Relaxed structures from a DFT study of an O vacancy near the interface of Al2O3 on GaN(0001)

They can include metastable forms and reference structures, such as a clean host or a free molecule. Learned potentials proposed many of the starting structures, and made any amorphous part.

A periodic cell (Al52Ga75H4N75O78, charge +1, net moment 1 μB), relaxed in r2SCAN:
284
Lattice="11.4785 0 0 -0.4415 11.47 0 -0.3313 -0.3754 23.6772" pbc="T T T"
N 7.861 5.494 0.047
N 0.798 10.088 0.038
N 8.74 2.449 0.11
N 2.534 4 0.109
N 10.953 4.791 0.102
N 6.54 0.167 0.235
N 0.336 1.687 0.188
N 4.752 6.255 0.185
N 6.965 8.543 0.165
N 3.909 9.355 0.205
N 1.686 7.061 0.259
N 10.046 7.836 0.304
N 9.155 10.881 0.298
Ga 5.162 1.48 0.677
Ga 2.155 2.188 0.708
Ga 7.358 3.734 0.672
Ga 2.546 10.622 0.747
Ga 10.474 3.018 0.753
Ga 4.317 4.462 0.768
Ga 1.215 5.243 0.797
Ga 9.579 6.001 0.797
Ga 6.558 6.742 0.785
Ga 3.481 7.564 0.826
Ga 0.344 8.358 0.836
Ga 5.673 9.824 0.833
Ga 10.967 11.338 0.796
Ga 8.3 0.729 0.853
Ga 8.684 9.077 0.897
N 5.176 1.451 2.666
N 2.101 2.208 2.677
N 10.491 2.982 2.711
N 7.385 3.736 2.675
N 4.3 4.497 2.726
N 1.214 5.273 2.743
N 6.52 6.795 2.742
N 2.531 10.631 2.711
N 10.943 11.383 2.739
N 8.277 0.699 2.78
N 9.601 6.024 2.751
N 3.428 7.569 2.762
N 0.345 8.341 2.771
N 8.712 9.098 2.818
N 5.641 9.864 2.77
Ga 3.423 0.945 3.338
Ga 0.337 1.708 3.349
Ga 5.632 3.223 3.334
Ga 6.497 0.196 3.368
Ga 8.717 2.494 3.36
Ga 2.534 3.986 3.352
Ga 10.927 4.757 3.377
Ga 7.831 5.506 3.356
Ga 4.753 6.282 3.36
Ga 1.661 7.054 3.388
Ga 10.049 7.809 3.386
Ga 6.945 8.576 3.409
Ga 3.859 9.366 3.367
Ga 0.784 10.123 3.397
Ga 9.168 10.894 3.394
N 6.494 0.203 5.322
N 3.405 0.954 5.301
N 0.318 1.709 5.31
N 8.717 2.486 5.321
N 5.622 3.243 5.299
N 2.516 4.002 5.316
N 10.915 4.763 5.334
N 7.826 5.532 5.311
N 4.739 6.311 5.316
N 1.643 7.065 5.339
N 10.043 7.822 5.34
N 3.846 9.377 5.321
N 0.762 10.125 5.344
N 9.162 10.899 5.345
N 6.943 8.603 5.354
Ga 5.162 1.47 5.946
Ga 2.075 2.216 5.946
Ga 7.387 3.754 5.942
Ga 4.291 4.521 5.912
Ga 6.511 6.809 5.948
Ga 3.41 7.59 5.941
Ga 11.367 -0.067 5.981
Ga 8.267 0.701 5.953
Ga 10.481 2.98 5.968
Ga 1.194 5.284 5.963
Ga 9.585 6.04 5.956
Ga 0.322 8.342 5.979
Ga 8.725 9.108 5.961
Ga 5.612 9.889 5.95
Ga 2.522 10.648 5.96
N -0.107 -0.073 7.945
N 8.261 0.697 7.913
N 5.138 1.492 7.908
N 2.049 2.22 7.91
N 10.475 2.975 7.937
N 7.385 3.762 7.896
N 4.274 4.55 7.864
N 1.171 5.299 7.932
N 9.566 6.045 7.911
N 6.514 6.832 7.901
N 3.397 7.614 7.896
N 0.316 8.348 7.941
N 8.734 9.115 7.913
N 5.601 9.911 7.905
N 2.501 10.66 7.916
Ga 6.481 0.233 8.534
Ga 8.696 2.477 8.546
Ga 5.607 3.289 8.484
Ga 2.513 4.007 8.477
Ga 4.733 6.343 8.471
Ga 6.949 8.642 8.493
Ga 3.831 9.404 8.529
Ga 3.373 0.964 8.55
Ga 0.302 1.696 8.6
Ga 10.866 4.775 8.556
Ga 7.811 5.538 8.562
Ga 1.647 7.088 8.55
Ga 10.03 7.811 8.563
Ga 0.764 10.118 8.604
Ga 9.158 10.902 8.558
N 5.58 3.35 10.43
N 2.509 4.004 10.421
N 4.735 6.387 10.412
N 6.955 8.699 10.429
N 6.435 0.3 10.496
N 3.33 0.986 10.533
N 8.681 2.478 10.493
N 10.83 4.775 10.528
N 7.771 5.533 10.54
N 1.67 7.077 10.538
N 10.03 7.779 10.52
N 3.817 9.446 10.481
N 9.174 10.909 10.507
N 0.278 1.663 10.618
N 0.787 10.076 10.594
Ga 5.09 1.593 11.029
Ga 4.253 4.637 10.973
Ga 1.173 5.268 10.968
Ga 6.486 6.902 11.03
Ga 5.608 9.958 11.037
Ga 2.018 2.272 11.141
Ga 10.418 2.973 11.129
Ga 7.341 3.726 11.124
Ga 3.447 7.66 11.081
Ga 8.736 9.134 11.071
Ga 8.241 0.691 11.184
Ga 0.301 8.279 11.197
Ga 2.524 10.682 11.222
Ga -0.127 -0.167 11.262
Ga 9.501 6.041 11.26
H 8.26 0.536 12.706
O 4.662 2.225 12.778
O 3.918 4.868 12.847
O 1.027 5.136 12.793
O 6.539 7.367 12.807
O 3.826 7.71 12.896
O 9.02 8.968 12.904
O 5.37 9.993 12.86
O 1.878 2.689 13.046
O 7.319 3.175 12.954
O 10.402 3.032 13.051
O 8.983 6.128 13.114
O 0.188 7.95 13.103
O -0.318 10.744 13.085
O 2.627 11.011 13.221
Al 3.458 3.286 13.525
Al 8.106 7.647 13.62
Al 0.453 3.706 13.783
Al 5.35 8.416 13.808
Al 3.861 6.287 13.903
Al 0.778 6.485 13.888
Al 5.913 2.587 14.023
Al 8.811 2.857 13.974
Al 10.508 9.148 14.038
Al 4.318 10.925 13.97
Al 1.074 11.029 14.194
O 5.907 0.765 14.458
O 8.886 1.224 14.711
O -0.358 5.45 14.745
O 2.326 6.297 14.782
O 7.01 8.574 14.847
Al 9.336 5.767 14.917
O 4.474 3.487 14.972
O 5.062 6.902 15.004
O 9.611 7.659 15.091
O 4.426 9.532 15.063
O 0.704 0.788 15.204
O 9.132 4.018 15.217
O 0.764 9.585 15.198
O 9.56 10.216 15.232
Al 10.374 0.452 15.336
O 7.024 2.795 15.397
O 0.867 3.438 15.499
Al 7.275 0.982 15.6
O 7.522 5.874 15.626
Al 8.105 9.509 15.931
Al 6.515 7.265 16.118
Al 7.608 4.185 16.367
Al -0.113 4.807 16.468
O 7.331 10.951 16.529
Al 2.353 6.416 16.562
Al 4.505 0.798 16.737
Al 0.677 2.013 16.672
Al 4.44 3.927 16.71
Al 4.08 9.095 16.705
O 10.454 1.34 16.836
O 2.563 8.167 16.833
Al 1.011 9.144 16.887
O 9.747 5.742 16.956
O 0.742 6.208 17.045
O 6.181 1.202 17.117
Al 9.68 7.508 17.076
O 8.011 8.173 17.095
O 3.856 2.359 17.32
O 3.314 5.169 17.347
O 6.009 4.444 17.385
O 5.34 7.981 17.352
O 10.821 8.839 17.419
O 3.994 10.666 17.552
O -0.133 3.466 17.682
O 8.576 3.737 17.84
Al 9.713 2.416 18.034
Al 7.235 0.234 18.075
O 1.588 1.377 18.121
O 1.586 9.847 18.475
O 8.569 1.123 18.678
Al 9.117 5.29 18.72
Al 3.308 2.319 19.023
O 9.755 7.175 18.998
Al 5.092 7.627 19.078
Al 10.309 9.267 19.104
Al 1.555 -0.037 19.22
Al 5.929 4.605 19.214
O 2.132 3.673 19.343
O 8.703 10.063 19.326
O 5.958 10.733 19.273
O -0.607 10.982 19.29
Al 2.95 5.289 19.395
O 4.665 5.963 19.41
O 3.771 8.769 19.444
Al 4.138 10.607 19.439
Al 0.306 3.434 19.481
O 1.722 6.626 19.487
O 3.448 0.583 19.615
O 10.601 2.11 19.597
O 10.687 4.908 19.624
Al 9.879 0.448 19.694
O 4.826 3.25 19.682
O 7.565 5.186 19.711
Al 1.966 8.427 19.666
Al -0.151 6.635 19.83
Al 7.156 9.609 19.881
O 6.518 8.031 19.951
O 0.144 8.485 20.077
O 1.599 -0.291 21.132
O 6.733 2.058 21.343
O 3.068 5.104 21.318
O 9.293 0.585 21.409
O 0.565 3.589 21.362
O 4 10.595 21.352
O 3.405 2.272 21.547
O 5.822 4.757 21.535
O 2.053 8.646 21.484
Al 5.252 2.926 21.567
O 8.961 3.836 21.598
O 10.841 6.351 21.594
O 7.265 9.708 21.643
Al 3.179 0.444 21.69
Al 7.619 5.115 21.656
O 8.049 6.9 21.738
O 10.043 9.259 21.739
O 4.84 7.615 21.756
Al 0.486 9.582 21.769
Al 8.35 2.112 21.898
Al 2.253 3.628 21.912
Al 10.614 4.531 21.871
Al 6.645 8.031 21.912
Al 4.491 5.871 22.006
Al 3.676 8.974 22.036
Al 9.651 7.524 22.155
Al 8.767 10.453 22.164
H -0.009 1.295 22.843
H 6.243 -0.236 22.89
H 1.342 6.716 22.916
N 3.095 0.506 23.656
N 5.261 2.86 23.651

A periodic cell (Al52Ga75H4N75O78, charge +1, net moment 1 μB), relaxed in r2SCAN:
284
Lattice="11.4785 0 0 -0.4415 11.47 0 -0.3313 -0.3754 23.6772" pbc="T T T"
N 7.86 5.499 0.038
N 0.796 10.093 0.039
N 8.739 2.46 0.116
N 2.523 4.007 0.078
N 10.953 4.788 0.134
N 6.537 0.174 0.237
N 0.335 1.691 0.196
N 4.749 6.266 0.174
N 6.96 8.558 0.157
N 3.902 9.366 0.194
N 1.682 7.064 0.255
N 10.043 7.839 0.295
N 9.155 10.899 0.285
Ga 5.158 1.486 0.678
Ga 2.156 2.198 0.707
Ga 7.352 3.741 0.68
Ga 10.473 3.01 0.779
Ga 4.311 4.468 0.753
Ga 1.226 5.245 0.808
Ga 9.573 6.009 0.807
Ga 6.555 6.753 0.779
Ga 3.479 7.573 0.825
Ga 0.341 8.361 0.837
Ga 5.666 9.831 0.835
Ga 2.543 10.63 0.753
Ga 10.966 11.34 0.805
Ga 8.296 0.734 0.858
Ga 8.683 9.092 0.889
N 5.179 1.443 2.668
N 2.106 2.202 2.677
N 10.495 2.972 2.728
N 7.389 3.73 2.678
N 4.302 4.49 2.715
N 1.223 5.264 2.748
N 6.525 6.789 2.737
N 2.535 10.623 2.715
N 10.948 11.375 2.747
N 8.28 0.693 2.784
N 9.605 6.017 2.756
N 3.431 7.564 2.76
N 0.348 8.333 2.771
N 8.716 9.094 2.812
N 5.642 9.857 2.769
Ga 3.426 0.937 3.348
Ga 5.634 3.215 3.336
Ga 6.5 0.186 3.375
Ga 0.348 1.698 3.364
Ga 8.718 2.485 3.376
Ga 2.543 3.976 3.363
Ga 10.935 4.751 3.387
Ga 7.834 5.499 3.364
Ga 4.756 6.273 3.36
Ga 1.666 7.046 3.396
Ga 10.052 7.805 3.392
Ga 6.949 8.571 3.411
Ga 3.863 9.358 3.378
Ga 0.79 10.113 3.408
Ga 9.172 10.886 3.404
N 6.505 0.177 5.327
N 3.414 0.931 5.311
N 0.337 1.688 5.324
N 8.727 2.464 5.334
N 5.634 3.218 5.299
N 2.53 3.979 5.324
N 10.931 4.745 5.341
N 7.837 5.511 5.317
N 4.747 6.288 5.315
N 1.652 7.041 5.344
N 10.051 7.805 5.344
N 3.857 9.356 5.331
N 6.952 8.587 5.355
N 0.775 10.102 5.354
N 9.17 10.879 5.354
Ga 4.307 4.495 5.924
Ga 6.52 6.791 5.949
Ga 11.378 -0.091 5.992
Ga 8.272 0.677 5.97
Ga 5.175 1.443 5.954
Ga 2.094 2.195 5.974
Ga 10.496 2.96 5.975
Ga 7.395 3.733 5.956
Ga 1.212 5.258 5.982
Ga 9.6 6.019 5.964
Ga 3.42 7.566 5.95
Ga 0.333 8.317 5.99
Ga 8.732 9.086 5.975
Ga 5.62 9.868 5.973
Ga 2.535 10.625 5.981
N 8.267 0.661 7.93
N 5.158 1.443 7.909
N 2.084 2.189 7.943
N 10.5 2.946 7.938
N 7.399 3.73 7.911
N 4.306 4.505 7.87
N 9.593 6.013 7.916
N 6.528 6.807 7.895
N 3.409 7.575 7.901
N 0.331 8.308 7.949
N 8.744 9.08 7.926
N 5.611 9.88 7.931
N 2.52 10.623 7.939
N -0.095 -0.11 7.953
N 1.2 5.258 7.954
Ga 8.723 2.443 8.542
Ga 5.62 3.224 8.506
Ga 2.557 3.98 8.52
Ga 4.751 6.301 8.474
Ga 6.959 8.607 8.517
Ga 6.487 0.201 8.582
Ga 3.411 0.922 8.587
Ga 0.325 1.659 8.606
Ga 10.891 4.742 8.573
Ga 7.83 5.522 8.553
Ga 1.664 7.05 8.573
Ga 10.046 7.78 8.58
Ga 3.843 9.354 8.56
Ga 0.777 10.076 8.612
Ga 9.168 10.866 8.572
N 5.616 3.239 10.446
N 4.756 6.328 10.391
N 8.727 2.439 10.487
N 2.588 3.98 10.477
N 7.801 5.522 10.52
N 10.046 7.743 10.536
N 6.961 8.651 10.454
N 3.826 9.368 10.522
N 9.177 10.866 10.523
N 6.443 0.256 10.555
N 3.381 0.918 10.569
N 0.312 1.616 10.602
N 10.863 4.733 10.555
N 1.683 7.025 10.559
N 0.793 10.016 10.595
Ga 7.386 3.711 11.04
Ga 4.363 4.566 11.033
Ga 1.211 5.214 10.994
Ga 2.081 2.221 11.133
Ga 10.465 2.92 11.134
Ga 6.484 6.847 11.056
Ga 3.47 7.565 11.121
Ga 8.742 9.086 11.094
Ga 5.616 9.907 11.069
Ga 8.259 0.661 11.186
Ga 5.096 1.546 11.21
Ga 0.315 8.219 11.237
Ga 2.521 10.615 11.226
Ga 9.523 6.007 11.275
Ga -0.554 11.254 11.253
H 8.311 0.6 12.721
O 4.857 4.828 12.835
O 1.111 5.031 12.829
O 6.548 7.317 12.83
O 7.332 3.335 12.874
O 3.856 7.442 12.928
O 9.005 8.903 12.925
O 5.332 9.94 12.898
O 4.632 2.111 13.031
O 1.84 2.485 12.951
O 10.427 2.976 13.088
O 9.031 6.086 13.146
O 0.175 7.812 13.131
O -0.351 10.625 13.052
O 2.547 10.896 13.244
Al 5.665 3.425 13.728
Al 8.091 7.595 13.659
Al 0.558 3.574 13.77
Al 5.281 8.286 13.822
Al 8.768 2.889 13.873
Al 0.838 6.376 13.928
Al 4.024 5.955 13.967
Al 4.209 10.779 13.98
Al 10.479 9.081 14.072
Al 0.975 10.93 14.206
Al 3.051 2.511 14.269
O 8.67 1.32 14.755
O 2.407 6.198 14.766
O 6.95 8.566 14.842
O 4.132 3.895 14.944
O -0.26 5.234 14.857
Al 9.357 5.716 14.935
O 5.407 0.518 15.037
O 4.299 9.374 15.024
O 5.07 6.805 15.095
O 9.626 7.62 15.105
O 0.564 0.684 15.184
O 6.604 2.971 15.232
O 8.955 4.003 15.175
O 0.653 9.464 15.19
O 9.436 10.254 15.203
Al 10.225 0.501 15.334
O 1.492 3.101 15.264
Al 7.026 1.167 15.55
O 7.533 5.934 15.657
Al 7.954 9.61 15.895
Al 6.49 7.297 16.15
Al 7.456 4.213 16.294
Al 2.457 6.547 16.488
O 7.178 11.045 16.478
Al 0.758 2.036 16.58
Al 4.656 0.923 16.652
O 10.438 1.575 16.71
Al 4.336 4.06 16.709
Al -0.102 5.182 16.661
Al 4.105 9.186 16.724
O 0.737 6.717 16.829
O 2.644 8.243 16.843
O 9.746 5.834 16.95
Al 0.926 8.902 16.862
Al 9.577 7.615 17.062
O 7.939 8.278 17.081
O 6.264 1.468 17.227
O 3.871 2.424 17.251
O 5.924 4.553 17.378
O 3.186 5.252 17.422
O 5.34 8.053 17.377
O 10.704 8.93 17.427
O 0.174 3.654 17.465
O 4.022 10.805 17.484
O 8.526 3.818 17.76
Al 7.222 0.308 18.048
Al 9.595 2.459 17.954
O 1.6 1.401 18.067
O 1.527 9.81 18.427
O 8.591 1.142 18.645
Al 9.063 5.353 18.702
Al 3.308 2.333 18.961
O 9.672 7.205 18.995
Al 1.576 -0.036 19.148
Al 5.075 7.682 19.091
Al 10.297 9.363 19.104
Al 5.891 4.641 19.218
O 5.952 10.799 19.253
O -0.601 11.069 19.269
O 10.602 2.234 19.424
Al 0.339 3.516 19.36
O 2.162 3.687 19.363
O 10.728 4.982 19.408
Al 2.92 5.344 19.391
O 4.641 6.014 19.422
O 1.656 6.657 19.44
O 3.755 8.84 19.418
O 8.703 10.138 19.363
Al 4.137 10.67 19.416
O 3.425 0.607 19.582
Al 1.938 8.463 19.642
Al 9.908 0.545 19.678
O 4.82 3.259 19.666
O 7.541 5.199 19.707
Al -0.218 6.686 19.826
Al 7.145 9.676 19.88
O 6.508 8.095 19.952
O 0.098 8.515 20.074
O 1.598 -0.288 21.11
O 6.741 2.087 21.334
O 0.534 3.643 21.297
O 3.037 5.153 21.308
O 3.99 10.63 21.339
O 9.34 0.656 21.396
O 3.403 2.287 21.549
O 5.803 4.774 21.521
O 2.04 8.653 21.462
Al 5.243 2.935 21.558
O 8.97 3.861 21.579
O 10.769 6.319 21.555
O 7.254 9.765 21.645
Al 3.16 0.463 21.69
Al 7.604 5.136 21.657
O 8.02 6.926 21.731
O 4.826 7.647 21.739
O 10.033 9.279 21.748
Al 0.48 9.601 21.771
Al 8.348 2.145 21.912
Al 2.233 3.648 21.865
Al 10.611 4.521 21.937
Al 6.632 8.076 21.904
Al 4.477 5.899 21.993
Al 3.66 9.005 22.023
Al 9.626 7.538 22.149
Al 8.774 10.498 22.144
H 6.243 -0.232 22.893
H -0.019 1.297 22.852
H 1.351 6.713 22.911
N 5.26 2.865 23.646
N 3.088 0.513 23.655

A periodic cell (Al52Ga75H4N75O78, charge +2), relaxed in r2SCAN:
284
Lattice="11.4785 0 0 -0.4415 11.47 0 -0.3313 -0.3754 23.6772" pbc="T T T"
N 7.861 5.492 0.034
N 0.802 10.09 0.04
N 8.741 2.453 0.115
N 2.525 4 0.078
N 10.957 4.782 0.141
N 6.54 0.168 0.238
N 0.337 1.687 0.198
N 4.753 6.258 0.173
N 6.963 8.553 0.16
N 3.905 9.358 0.2
N 1.685 7.059 0.255
N 10.049 7.834 0.291
N 9.161 10.896 0.284
Ga 5.161 1.479 0.683
Ga 2.157 2.193 0.713
Ga 7.354 3.735 0.681
Ga 10.474 3.004 0.784
Ga 4.313 4.461 0.754
Ga 1.23 5.241 0.812
Ga 9.574 6.006 0.808
Ga 6.558 6.747 0.781
Ga 3.481 7.565 0.829
Ga 0.345 8.357 0.838
Ga 5.669 9.826 0.839
Ga 2.547 10.623 0.76
Ga 10.97 11.337 0.809
Ga 8.298 0.729 0.86
Ga 8.687 9.088 0.888
N 5.179 1.443 2.67
N 2.106 2.202 2.681
N 10.494 2.971 2.731
N 7.388 3.729 2.677
N 4.302 4.489 2.716
N 6.525 6.788 2.738
N 2.535 10.623 2.719
N 10.948 11.375 2.749
N 8.28 0.692 2.785
N 1.223 5.264 2.751
N 9.604 6.018 2.755
N 3.431 7.563 2.763
N 0.348 8.333 2.772
N 8.716 9.094 2.811
N 5.642 9.857 2.772
Ga 3.426 0.937 3.349
Ga 5.634 3.215 3.337
Ga 6.5 0.186 3.375
Ga 0.346 1.698 3.365
Ga 8.716 2.485 3.376
Ga 2.543 3.977 3.364
Ga 10.933 4.752 3.385
Ga 7.833 5.499 3.364
Ga 4.756 6.273 3.361
Ga 1.666 7.047 3.397
Ga 10.051 7.806 3.392
Ga 6.949 8.571 3.411
Ga 3.864 9.358 3.379
Ga 0.79 10.112 3.409
Ga 9.171 10.886 3.404
N 6.501 0.183 5.33
N 3.411 0.936 5.314
N 0.332 1.692 5.327
N 8.721 2.47 5.335
N 5.63 3.223 5.301
N 2.527 3.985 5.327
N 10.926 4.751 5.339
N 7.833 5.517 5.319
N 4.744 6.294 5.318
N 1.65 7.048 5.346
N 10.048 7.81 5.346
N 3.854 9.361 5.334
N 6.948 8.593 5.357
N 0.772 10.106 5.356
N 9.165 10.883 5.355
Ga 4.304 4.502 5.92
Ga 6.517 6.798 5.949
Ga 3.416 7.573 5.949
Ga 11.372 -0.088 5.988
Ga 8.269 0.682 5.968
Ga 5.172 1.449 5.952
Ga 2.089 2.201 5.969
Ga 10.49 2.967 5.969
Ga 7.391 3.739 5.954
Ga 1.206 5.266 5.976
Ga 9.596 6.025 5.962
Ga 0.328 8.322 5.989
Ga 8.728 9.091 5.974
Ga 5.618 9.874 5.972
Ga 2.531 10.629 5.978
N 8.26 0.671 7.933
N 5.152 1.456 7.912
N 2.075 2.199 7.944
N 10.49 2.958 7.935
N 7.39 3.741 7.914
N 4.301 4.518 7.87
N 9.587 6.022 7.917
N 6.522 6.82 7.899
N 3.403 7.59 7.906
N 8.737 9.089 7.93
N 5.605 9.893 7.936
N 2.513 10.632 7.943
N -0.104 -0.106 7.952
N 1.191 5.271 7.951
N 0.324 8.318 7.953
Ga 8.715 2.455 8.537
Ga 5.613 3.238 8.502
Ga 2.548 3.997 8.501
Ga 7.824 5.533 8.548
Ga 4.745 6.316 8.468
Ga 6.952 8.62 8.518
Ga 6.482 0.213 8.578
Ga 3.404 0.933 8.57
Ga 0.309 1.666 8.587
Ga 10.884 4.752 8.567
Ga 1.658 7.062 8.569
Ga 10.039 7.789 8.578
Ga 3.84 9.368 8.559
Ga 0.769 10.085 8.607
Ga 9.159 10.874 8.57
N 4.747 6.351 10.391
N 8.714 2.456 10.486
N 5.603 3.259 10.454
N 2.578 4 10.458
N 7.792 5.537 10.521
N 10.037 7.754 10.537
N 6.949 8.673 10.46
N 3.822 9.395 10.534
N 9.162 10.876 10.526
N 6.432 0.28 10.563
N 3.369 0.937 10.571
N 0.289 1.619 10.585
N 10.857 4.742 10.556
N 1.68 7.04 10.561
N 0.787 10.028 10.606
Ga 7.378 3.729 11.035
Ga 4.346 4.592 11.012
Ga 1.202 5.229 10.986
Ga 6.478 6.867 11.046
Ga 2.05 2.241 11.072
Ga 10.454 2.929 11.125
Ga 3.463 7.591 11.116
Ga 8.733 9.096 11.096
Ga 5.611 9.932 11.079
Ga 8.252 0.68 11.183
Ga 5.081 1.567 11.186
Ga 0.305 8.225 11.234
Ga 2.512 10.638 11.207
Ga -0.569 11.263 11.246
Ga 9.518 6.015 11.271
H 8.304 0.638 12.721
O 4.795 4.841 12.84
O 1.108 5.039 12.826
O 6.54 7.317 12.828
O 1.806 2.529 12.884
O 7.311 3.349 12.877
O 3.863 7.515 12.928
O 8.994 8.897 12.928
O 5.343 9.997 12.921
O 4.57 2.177 13.063
O 10.414 2.961 13.093
O 0.164 7.805 13.129
O -0.38 10.619 13.052
O 9.032 6.073 13.152
O 2.542 10.97 13.337
Al 5.679 3.467 13.742
Al 8.09 7.578 13.651
Al 0.525 3.592 13.766
Al 5.309 8.325 13.829
Al 8.752 2.875 13.874
Al 4.03 6.035 13.943
Al 0.836 6.378 13.931
Al 4.205 10.79 14.017
Al 3.077 2.773 14.067
Al 10.463 9.055 14.073
Al 0.943 10.876 14.195
O 2.418 6.196 14.75
O 8.656 1.308 14.768
O 6.962 8.559 14.833
O -0.237 5.191 14.862
Al 9.356 5.705 14.944
O 4.172 3.912 14.964
O 5.244 0.599 15.117
O 5.074 6.832 15.093
O 9.624 7.61 15.103
O 4.342 9.398 15.057
O 0.63 0.661 15.195
O 6.602 2.957 15.238
O 1.599 3.054 15.204
O 8.945 3.994 15.169
O 0.645 9.423 15.183
O 9.446 10.263 15.212
Al 10.257 0.507 15.311
Al 7.002 1.17 15.556
O 7.525 5.922 15.67
Al 7.959 9.607 15.878
Al 6.497 7.298 16.156
Al 7.461 4.202 16.307
O 7.107 11.016 16.431
Al 2.483 6.537 16.476
O 10.481 1.626 16.648
Al 0.808 2.044 16.568
Al 4.346 4.04 16.728
Al -0.089 5.196 16.676
Al 4.753 0.905 16.818
O 0.752 6.736 16.795
O 2.666 8.231 16.827
Al 4.127 9.167 16.751
O 9.753 5.828 16.929
Al 0.927 8.848 16.855
Al 9.569 7.609 17.072
O 7.939 8.285 17.073
O 3.869 2.377 17.226
O 6.342 1.473 17.28
O 0.263 3.662 17.428
O 5.932 4.521 17.391
O 3.189 5.233 17.413
O 5.354 8.031 17.394
O 10.706 8.915 17.423
O 4.046 10.779 17.526
O 8.548 3.806 17.756
Al 9.616 2.445 17.923
Al 7.283 0.251 18.047
O 1.63 1.376 18.048
O 1.534 9.782 18.415
O 8.659 1.097 18.589
Al 9.07 5.341 18.702
Al 3.313 2.317 18.973
O 9.666 7.182 18.983
Al 1.603 -0.06 19.137
Al 5.085 7.662 19.109
Al 10.317 9.366 19.097
Al 5.899 4.623 19.238
Al 0.361 3.521 19.348
O 8.716 10.123 19.343
O 5.983 10.778 19.259
O -0.579 11.066 19.26
O 10.63 2.236 19.387
O 2.177 3.673 19.356
O 10.757 4.981 19.352
Al 2.926 5.334 19.396
O 4.646 5.995 19.417
O 1.662 6.645 19.425
O 3.765 8.824 19.425
Al 4.167 10.646 19.459
O 3.45 0.588 19.571
O 4.823 3.234 19.65
Al 1.944 8.448 19.644
Al 9.945 0.55 19.678
O 7.552 5.183 19.705
Al -0.216 6.676 19.819
Al 7.173 9.646 19.885
O 6.521 8.074 19.959
O 0.101 8.498 20.065
O 1.616 -0.303 21.1
O 6.75 2.078 21.323
O 0.539 3.645 21.284
O 3.043 5.14 21.305
O 9.354 0.654 21.383
O 3.999 10.617 21.352
O 3.402 2.274 21.538
O 5.807 4.759 21.503
O 10.764 6.299 21.538
O 2.043 8.64 21.462
Al 5.249 2.917 21.565
O 8.982 3.85 21.573
O 7.275 9.751 21.645
Al 3.163 0.452 21.708
Al 7.614 5.127 21.659
O 8.027 6.915 21.732
O 4.831 7.634 21.736
O 10.046 9.274 21.742
Al 0.488 9.594 21.778
Al 8.353 2.138 21.914
Al 2.235 3.64 21.87
Al 6.64 8.065 21.914
Al 10.618 4.509 21.952
Al 4.483 5.885 21.996
Al 3.663 8.987 22.033
Al 9.632 7.53 22.145
Al 8.788 10.495 22.145
H 6.245 -0.237 22.895
H -0.018 1.293 22.854
H 1.356 6.708 22.912
N 5.262 2.858 23.641
N 3.091 0.507 23.66
